Relaxed surfaces of BaPdTl3 (I4mm)

Miller indices refer to the conventional cell with roughly a = 4.9 Å, c = 12.2 Å. A slab's termination, or an adsorbate's site, needn't be the most stable one. Unless it was free, the lattice is the bulk crystal's, which may come from another functional.

A (112) slab with H added as an adsorbate (Ba3HPd3Tl9), relaxed in r2SCAN with the first 9 atoms held:
16
Lattice="6.8463 0 0 0 7.0317 0 0 0 23.2226" pbc="T T F"
Tl 2.565 0 6.695
Tl 5.144 1.815 7.045
Tl 5.144 5.216 7.045
Ba 1.588 3.516 7.331
Pd 0.188 0 8.02
Tl 4.225 3.516 9.667
Ba 3.271 0 10.238
Tl 6.794 1.758 10.178
Tl 6.794 5.274 10.178
Pd 1.915 3.525 11.017
Tl 6.216 0.001 12.835
Tl 1.886 1.723 13.14
Ba 5.134 3.442 13.178
Tl 1.574 4.963 13.411
Pd 3.639 6.738 13.573
H 3.769 5.298 14.388

A (112) slab with H added as an adsorbate (Ba3HPd3Tl9), relaxed in r2SCAN with the first 9 atoms held:
16
Lattice="6.8463 0 0 0 7.0317 0 0 0 23.2226" pbc="T T F"
Pd 3.693 0 7.317
Tl 1.773 1.879 7.407
Tl 1.773 5.153 7.407
Ba 5.134 3.516 7.594
Tl 6.269 0 7.955
Pd 1.904 3.516 9.667
Ba 3.271 0 10.485
Tl 6.794 1.758 10.545
Tl 6.794 5.274 10.545
Tl 4.254 3.568 11.051
Pd 0.233 7.016 12.773
Ba 1.591 3.201 13.367
Tl 4.884 1.712 13.603
Tl 5.334 5.048 13.777
Tl 2.629 6.548 14.044
H 0.111 1.038 14.071

A (112) slab with H added as an adsorbate (Ba3HPd3Tl9), relaxed in r2SCAN with the first 9 atoms held:
16
Lattice="6.8463 0 0 0 7.0317 0 0 0 23.2226" pbc="T T F"
Pd 3.693 0 7.317
Tl 1.773 1.879 7.407
Tl 1.773 5.153 7.407
Ba 5.134 3.516 7.594
Tl 6.269 0 7.955
Pd 1.904 3.516 9.667
Ba 3.271 0 10.485
Tl 6.794 1.758 10.545
Tl 6.794 5.274 10.545
Tl 4.259 3.516 11.003
Pd 0.231 0 12.802
Ba 1.632 3.516 13.372
Tl 5.164 1.883 13.664
Tl 5.164 5.149 13.664
Tl 2.734 0 14.076
H 0.308 0 14.429
